Relaxed structures: P4/mbm Hf3Si2(100) on Pm-3m Cu3Au(110)

3 cells of Hf3Si2(100) on 4 of Cu3Au(110), with [001] along [001]; the film is strained by +2.2% and +0.6% in the plane and −0.6% along its normal. The learned potential PET-MAD placed the film on the substrate, for up to three pairs of terminations. DFT then relaxed up to 6 Å on each side of the interface, with the rest of the substrate held and the rest of the film rigid, and the same atoms of each slab alone.

The interface (20 Au, 60 Cu, 36 Hf and 24 Si atoms), relaxed in r2SCAN+rVV10:
140
Lattice="3.726 0 0 0 21.0772 0 0 0 40.32" pbc="T T F"
Au 0.001 2.634 7.236
Au 0.001 7.903 7.236
Au 0.001 13.173 7.236
Au 0.001 18.442 7.236
Cu 3.724 0 7.312
Cu 3.724 5.269 7.312
Cu 3.724 10.538 7.312
Cu 3.724 15.808 7.312
Cu 1.863 1.32 8.498
Cu 1.863 3.95 8.496
Cu 1.863 6.589 8.498
Cu 1.863 9.22 8.496
Cu 1.863 11.858 8.498
Cu 1.863 14.489 8.496
Cu 1.863 17.128 8.498
Cu 1.863 19.758 8.496
Cu 3.716 2.634 9.847
Cu 3.716 7.904 9.847
Cu 3.716 13.173 9.847
Cu 3.716 18.442 9.847
Au 0.002 -0.001 9.87
Au 0.002 5.269 9.87
Au 0.002 10.538 9.87
Au 0.002 15.807 9.87
Cu 1.863 1.324 11.149
Cu 1.863 6.593 11.149
Cu 1.863 11.863 11.149
Cu 1.863 17.132 11.149
Cu 1.863 3.948 11.151
Cu 1.863 9.217 11.151
Cu 1.863 14.487 11.151
Cu 1.863 19.756 11.151
Cu 0 0 12.464
Au 0 2.635 12.464
Cu 0 5.269 12.464
Au 0 7.904 12.464
Cu 0 10.539 12.464
Au 0 13.173 12.464
Cu 0 15.808 12.464
Au 0 18.442 12.464
Cu 1.863 1.317 13.781
Cu 1.863 3.952 13.781
Cu 1.863 6.587 13.781
Cu 1.863 9.221 13.781
Cu 1.863 11.856 13.781
Cu 1.863 14.491 13.781
Cu 1.863 17.125 13.781
Cu 1.863 19.76 13.781
Cu 0 18.441 14.998
Au 0 5.267 15.056
Au 0 10.513 15.096
Cu 0 13.191 15.061
Au 0 15.782 15.139
Au 0 0.109 15.157
Cu 0 2.637 15.237
Cu 0 7.872 15.166
Cu 1.863 19.737 16.168
Cu 1.863 11.937 16.285
Cu 1.863 3.865 16.351
Cu 1.863 9.133 16.415
Cu 1.863 17.057 16.365
Cu 1.863 6.53 16.519
Cu 1.863 14.601 16.541
Cu 1.863 1.417 16.798
Au 0 18.353 17.53
Cu 0 5.127 17.573
Cu 0 10.515 17.681
Au 0 13.281 17.687
Cu 0 0.105 17.832
Au 0 7.802 17.912
Cu 0.001 15.798 18.292
Cu 1.863 19.75 18.475
Cu 1.863 11.785 18.691
Cu 1.863 4.231 18.756
Au 0 2.509 18.947
Cu 1.863 9.47 18.937
Cu 1.863 17.276 18.977
Cu 1.863 14.528 19.568
Cu 1.863 0.646 19.706
Cu 1.863 7.255 19.739
Hf 0 19.435 20.24
Hf 0 5.383 20.257
Hf 0 12.435 20.33
Si 3.725 8.098 21.023
Si 0 15.1 21.015
Si 0 1.038 21.143
Hf 1.863 3.071 21.395
Hf 1.863 10.171 21.508
Hf 1.863 17.133 21.529
Hf 1.863 6.604 22.496
Hf 1.863 13.655 22.501
Hf 1.863 20.685 22.512
Si 0 4.521 22.816
Si 0 18.605 22.84
Si 3.726 11.575 22.869
Hf 3.725 1.909 23.714
Hf 3.725 8.919 23.688
Hf 3.725 15.95 23.684
Si 0 6.289 24.56
Si 0 13.331 24.574
Si 0 20.348 24.574
Hf 1.863 4.196 24.898
Hf 1.863 11.223 24.916
Hf 1.863 18.25 24.908
Hf 1.863 0.684 25.977
Hf 1.863 7.71 25.977
Hf 1.863 14.736 25.977
Si 3.725 2.772 26.323
Si 3.725 9.798 26.323
Si 3.725 16.823 26.323
Hf 0.001 5.42 27.183
Hf 0.001 12.446 27.183
Hf 0.001 19.471 27.183
Si 0 1.044 28.046
Si 0 8.07 28.046
Si 0 15.095 28.046
Hf 1.863 3.149 28.377
Hf 1.863 10.175 28.377
Hf 1.863 17.201 28.377
Hf 1.862 6.636 29.452
Hf 1.862 13.662 29.452
Hf 1.862 20.687 29.452
Si 3.725 4.556 29.81
Si 3.725 11.582 29.81
Si 3.725 18.608 29.81
Hf 3.722 1.912 30.593
Hf 3.722 8.938 30.593
Hf 3.722 15.963 30.593
Si 3.724 6.297 31.563
Si 3.724 13.322 31.563
Si 3.724 20.348 31.563
Hf 1.86 4.17 31.869
Hf 1.86 11.196 31.869
Hf 1.86 18.222 31.869
Hf 1.86 0.828 32.765
Hf 1.86 7.854 32.765
Hf 1.86 14.88 32.765
Si 3.724 2.68 33.167
Si 3.724 9.705 33.167
Si 3.724 16.731 33.167

The strained slab of P4/mbm Hf3Si2(100) alone (36 Hf and 24 Si atoms), relaxed in r2SCAN+rVV10:
60
Lattice="3.726 0 0 0 21.0772 0 0 0 25.92" pbc="T T F"
Hf 0.001 5.466 6.542
Hf 0.001 12.492 6.542
Hf 0.001 19.517 6.542
Si 0.001 1.081 7.279
Si 0.001 8.107 7.279
Si 0.001 15.133 7.279
Hf 1.864 3.13 7.626
Hf 1.864 10.155 7.626
Hf 1.864 17.181 7.626
Hf 1.864 6.652 8.679
Hf 1.864 13.678 8.679
Hf 1.864 20.703 8.679
Si 0.001 4.573 9.023
Si 0.001 11.598 9.023
Si 0.001 18.624 9.023
Hf 0 1.939 9.895
Hf 0 8.964 9.895
Hf 0 15.99 9.895
Si 0.001 6.326 10.766
Si 0.001 13.351 10.766
Si 0.001 20.377 10.766
Hf 1.864 4.224 11.093
Hf 1.864 11.25 11.093
Hf 1.864 18.276 11.093
Hf 1.864 0.714 12.17
Hf 1.864 7.74 12.17
Hf 1.864 14.765 12.17
Si 0 2.801 12.516
Si 0 9.827 12.516
Si 0 16.853 12.516
Hf 0.002 5.449 13.376
Hf 0.002 12.475 13.376
Hf 0.002 19.501 13.376
Si 0.001 1.073 14.239
Si 0.001 8.099 14.239
Si 0.001 15.125 14.239
Hf 1.864 3.179 14.57
Hf 1.864 10.204 14.57
Hf 1.864 17.23 14.57
Hf 1.863 6.665 15.645
Hf 1.863 13.691 15.645
Hf 1.863 20.717 15.645
Si 0 4.586 16.004
Si 0 11.612 16.004
Si 0 18.637 16.004
Hf 3.723 1.941 16.786
Hf 3.723 8.967 16.786
Hf 3.723 15.993 16.786
Si 3.725 6.326 17.757
Si 3.725 13.352 17.757
Si 3.725 20.378 17.757
Hf 1.861 4.199 18.062
Hf 1.861 11.225 18.062
Hf 1.861 18.251 18.062
Hf 1.861 0.858 18.958
Hf 1.861 7.883 18.958
Hf 1.861 14.909 18.958
Si 3.725 2.709 19.361
Si 3.725 9.735 19.361
Si 3.725 16.761 19.361

The interface (20 Au, 60 Cu, 36 Hf and 24 Si atoms), relaxed in r2SCAN+rVV10:
140
Lattice="3.726 0 0 0 21.0772 0 0 0 40.32" pbc="T T F"
Cu 1.862 1.419 7.25
Cu 1.863 3.848 7.251
Cu 1.862 6.688 7.25
Cu 1.863 9.117 7.251
Cu 1.862 11.957 7.25
Cu 1.863 14.386 7.251
Cu 1.862 17.227 7.25
Cu 1.863 19.656 7.251
Au 0 -0.001 8.283
Cu 3.725 2.635 8.338
Au 0 5.269 8.283
Cu 3.725 7.904 8.338
Au 0 10.538 8.283
Cu 3.725 13.173 8.338
Au 0 15.807 8.283
Cu 3.725 18.443 8.338
Cu 1.863 1.297 9.715
Cu 1.863 3.973 9.716
Cu 1.863 6.566 9.715
Cu 1.863 9.242 9.716
Cu 1.863 11.836 9.715
Cu 1.863 14.512 9.716
Cu 1.863 17.105 9.715
Cu 1.863 19.781 9.716
Cu 3.725 0 10.973
Au 0.001 2.634 10.994
Cu 3.725 5.269 10.973
Au 0.001 7.904 10.994
Cu 3.725 10.539 10.973
Au 0.001 13.173 10.994
Cu 3.725 15.808 10.973
Au 0.001 18.442 10.994
Cu 1.863 1.317 12.293
Cu 1.863 3.952 12.293
Cu 1.863 6.587 12.293
Cu 1.863 9.221 12.293
Cu 1.863 11.856 12.293
Cu 1.863 14.491 12.293
Cu 1.863 17.125 12.293
Cu 1.863 19.76 12.293
Au 0 0 13.611
Cu 0 2.635 13.611
Au 0 5.269 13.611
Cu 0 7.904 13.611
Au 0 10.539 13.611
Cu 0 13.173 13.611
Au 0 15.808 13.611
Cu 0 18.442 13.611
Cu 1.863 1.314 14.899
Cu 1.863 3.961 14.917
Cu 1.863 6.651 14.928
Cu 1.863 11.818 14.889
Cu 1.863 14.564 14.923
Cu 1.863 19.716 14.899
Cu 1.863 9.213 15
Cu 1.863 17.098 14.987
Au 0 13.201 16.066
Au 3.725 2.625 16.23
Cu 0 5.289 16.189
Cu 0 21.062 16.21
Cu 0 10.516 16.26
Au 0 18.385 16.268
Au 3.726 7.952 16.412
Cu 0.001 15.815 16.417
Cu 1.863 11.857 17.415
Cu 1.862 1.334 17.485
Cu 1.862 3.868 17.507
Cu 1.863 6.539 17.499
Cu 1.863 19.774 17.464
Cu 1.864 14.575 17.572
Cu 1.864 17.08 17.804
Cu 1.863 9.163 17.887
Cu 0.001 13.218 18.476
Au 0.001 0.098 18.812
Au 0.001 5.129 18.752
Au 0 10.759 18.904
Cu 0.001 18.401 18.855
Cu 3.703 2.571 19.063
Au 0.002 15.647 19.356
Cu 0.002 8.212 19.558
Hf 1.864 13.158 20.214
Hf 1.865 19.855 20.226
Hf 1.864 6.246 20.3
Si 1.866 1.85 20.873
Si 1.865 8.839 21.024
Si 1.865 15.841 21.106
Hf 0.002 3.877 21.442
Hf 0.002 17.813 21.542
Hf 0.002 10.891 21.563
Hf 0.003 0.329 22.32
Hf 0.002 7.387 22.501
Hf 0.002 14.384 22.474
Si 1.865 5.299 22.814
Si 1.865 12.328 22.822
Si 1.865 19.321 22.844
Hf 1.865 2.632 23.625
Hf 1.865 9.662 23.669
Hf 1.865 16.677 23.69
Si 1.865 0.022 24.488
Si 1.865 7.03 24.548
Si 1.865 14.058 24.546
Hf 0.002 4.923 24.871
Hf 0.002 11.955 24.881
Hf 0.002 18.998 24.884
Hf 0.002 1.418 25.941
Hf 0.002 8.444 25.941
Hf 0.002 15.469 25.941
Si 1.864 3.505 26.287
Si 1.864 10.531 26.287
Si 1.864 17.557 26.287
Hf 1.867 6.153 27.147
Hf 1.867 13.179 27.147
Hf 1.867 20.205 27.147
Si 1.866 1.777 28.011
Si 1.866 8.803 28.011
Si 1.866 15.829 28.011
Hf 0.002 3.883 28.342
Hf 0.002 10.908 28.342
Hf 0.002 17.934 28.342
Hf 0.002 0.344 29.417
Hf 0.002 7.369 29.417
Hf 0.002 14.395 29.417
Si 1.865 5.29 29.775
Si 1.865 12.316 29.775
Si 1.865 19.341 29.775
Hf 1.862 2.645 30.557
Hf 1.862 9.671 30.557
Hf 1.862 16.697 30.557
Si 1.863 0.004 31.528
Si 1.863 7.03 31.528
Si 1.863 14.056 31.528
Hf 0 4.904 31.833
Hf 0 11.929 31.833
Hf 0 18.955 31.833
Hf 3.725 1.562 32.729
Hf 3.725 8.587 32.729
Hf 3.725 15.613 32.729
Si 1.863 3.413 33.132
Si 1.863 10.439 33.132
Si 1.863 17.465 33.132

The interface (20 Au, 60 Cu, 36 Hf and 24 Si atoms), relaxed in r2SCAN+rVV10:
140
Lattice="3.726 0 0 0 21.0772 0 0 0 40.32" pbc="T T F"
Cu 1.862 1.419 7.251
Cu 1.863 3.848 7.252
Cu 1.862 6.688 7.251
Cu 1.863 9.117 7.252
Cu 1.862 11.957 7.251
Cu 1.863 14.386 7.252
Cu 1.862 17.227 7.251
Cu 1.863 19.656 7.252
Au 0 -0.001 8.284
Cu 3.725 2.635 8.338
Au 0 5.269 8.284
Cu 3.725 7.904 8.338
Au 0 10.538 8.284
Cu 3.725 13.173 8.338
Au 0 15.807 8.284
Cu 3.725 18.443 8.338
Cu 1.863 1.297 9.716
Cu 1.863 3.973 9.717
Cu 1.863 6.566 9.716
Cu 1.863 9.242 9.717
Cu 1.863 11.836 9.716
Cu 1.863 14.512 9.717
Cu 1.863 17.105 9.716
Cu 1.863 19.781 9.717
Cu 3.725 0 10.973
Au 0.001 2.634 10.995
Cu 3.725 5.269 10.973
Au 0.001 7.904 10.995
Cu 3.725 10.539 10.973
Au 0.001 13.173 10.995
Cu 3.725 15.808 10.973
Au 0.001 18.442 10.995
Cu 1.863 1.317 12.294
Cu 1.863 3.952 12.294
Cu 1.863 6.587 12.294
Cu 1.863 9.221 12.294
Cu 1.863 11.856 12.294
Cu 1.863 14.491 12.294
Cu 1.863 17.125 12.294
Cu 1.863 19.76 12.294
Au 0 0 13.611
Cu 0 2.635 13.611
Au 0 5.269 13.611
Cu 0 7.904 13.611
Au 0 10.539 13.611
Cu 0 13.173 13.611
Au 0 15.808 13.611
Cu 0 18.442 13.611
Cu 1.863 1.309 14.921
Cu 1.863 3.931 14.884
Cu 1.862 6.597 14.882
Cu 1.862 9.236 14.92
Cu 1.862 11.885 14.926
Cu 1.863 19.753 14.914
Cu 1.862 14.502 14.961
Cu 1.863 17.098 14.952
Cu 3.725 0.005 16.242
Au 3.725 2.629 16.229
Cu 3.724 5.261 16.169
Au 3.724 7.893 16.222
Au 3.725 18.444 16.229
Cu 3.724 10.539 16.251
Au 3.725 13.192 16.278
Cu 3.724 15.81 16.327
Cu 1.862 1.368 17.541
Cu 1.861 3.942 17.488
Cu 1.861 6.567 17.455
Cu 1.86 9.133 17.518
Cu 1.861 19.846 17.529
Cu 1.861 11.768 17.567
Cu 1.861 17.18 17.629
Cu 1.861 14.553 17.667
Au 3.723 5.255 18.721
Cu 3.723 13.055 18.815
Cu 3.722 18.657 18.789
Au 3.726 0.203 18.889
Cu 3.722 2.695 18.929
Cu 3.722 7.778 18.925
Au 3.723 10.278 18.891
Au 3.724 15.964 19.064
Hf 1.859 4.076 20.539
Hf 1.859 11.348 20.566
Hf 1.858 17.958 20.596
Si 3.721 6.268 20.919
Si 3.72 20.029 20.912
Si 3.721 13.28 21.052
Hf 3.721 1.674 21.544
Hf 3.721 8.863 21.574
Hf 3.72 15.794 21.774
Si 3.721 4.356 22.548
Si 3.721 11.434 22.605
Si 3.721 18.363 22.613
Hf 1.858 6.455 22.924
Hf 1.858 20.435 22.924
Hf 1.858 13.49 23.036
Hf 1.858 2.918 23.921
Hf 1.858 9.974 23.938
Hf 1.858 16.976 23.996
Si 3.721 0.854 24.283
Si 3.721 7.902 24.285
Si 3.721 14.913 24.371
Hf 3.721 5.242 25.154
Hf 3.721 12.26 25.206
Hf 3.721 19.293 25.18
Si 3.72 2.606 26.041
Si 3.72 9.632 26.041
Si 3.72 16.657 26.041
Hf 1.858 0.517 26.386
Hf 1.858 7.543 26.386
Hf 1.858 14.569 26.386
Hf 1.858 4.031 27.445
Hf 1.858 11.057 27.445
Hf 1.858 18.082 27.445
Si 3.72 6.118 27.791
Si 3.72 13.144 27.791
Si 3.72 20.17 27.791
Hf 3.719 1.734 28.621
Hf 3.719 8.76 28.621
Hf 3.719 15.786 28.621
Si 3.72 4.381 29.506
Si 3.72 11.406 29.506
Si 3.72 18.432 29.506
Hf 1.858 6.437 29.866
Hf 1.858 13.463 29.866
Hf 1.858 20.488 29.866
Hf 1.857 2.92 30.86
Hf 1.857 9.946 30.86
Hf 1.857 16.972 30.86
Si 3.72 0.842 31.202
Si 3.72 7.868 31.202
Si 3.72 14.893 31.202
Hf 3.717 5.245 32.165
Hf 3.717 12.271 32.165
Hf 3.717 19.297 32.165
Si 3.719 2.539 32.905
Si 3.719 9.564 32.905
Si 3.719 16.59 32.905
Hf 1.856 0.558 33.133
Hf 1.856 7.584 33.133
Hf 1.856 14.609 33.133

The strained slab of P4/mbm Hf3Si2(100) alone (36 Hf and 24 Si atoms), relaxed in r2SCAN+rVV10:
60
Lattice="3.726 0 0 0 21.0772 0 0 0 25.6" pbc="T T F"
Hf 1.853 4.049 6.541
Hf 1.853 11.075 6.54
Hf 1.853 18.1 6.541
Si 3.716 6.029 6.749
Si 3.716 13.055 6.749
Si 3.716 20.081 6.749
Hf 3.716 1.717 7.539
Hf 3.716 8.743 7.539
Hf 3.716 15.769 7.539
Si 3.716 4.341 8.482
Si 3.716 11.367 8.482
Si 3.716 18.393 8.482
Hf 1.854 6.444 8.794
Hf 1.854 13.47 8.794
Hf 1.853 20.496 8.794
Hf 1.853 2.924 9.846
Hf 1.853 9.95 9.846
Hf 1.853 16.976 9.846
Si 3.716 0.852 10.19
Si 3.716 7.878 10.19
Si 3.716 14.903 10.19
Hf 3.717 5.245 11.071
Hf 3.717 12.27 11.071
Hf 3.717 19.296 11.071
Si 3.716 2.607 11.927
Si 3.716 9.633 11.927
Si 3.716 16.659 11.927
Hf 1.854 0.519 12.271
Hf 1.854 7.545 12.271
Hf 1.854 14.57 12.271
Hf 1.854 4.033 13.33
Hf 1.854 11.058 13.33
Hf 1.854 18.084 13.33
Si 3.716 6.12 13.676
Si 3.716 13.146 13.676
Si 3.716 20.171 13.676
Hf 3.715 1.736 14.507
Hf 3.715 8.761 14.507
Hf 3.715 15.787 14.507
Si 3.716 4.382 15.391
Si 3.716 11.408 15.391
Si 3.716 18.434 15.391
Hf 1.853 6.438 15.751
Hf 1.853 13.464 15.751
Hf 1.853 20.49 15.751
Hf 1.853 2.922 16.745
Hf 1.853 9.948 16.745
Hf 1.853 16.973 16.745
Si 3.716 0.844 17.087
Si 3.716 7.869 17.087
Si 3.716 14.895 17.087
Hf 3.713 5.247 18.051
Hf 3.713 12.273 18.051
Hf 3.713 19.298 18.051
Si 3.714 2.54 18.791
Si 3.714 9.566 18.791
Si 3.714 16.592 18.791
Hf 1.852 0.56 19.018
Hf 1.852 7.585 19.018
Hf 1.852 14.611 19.018
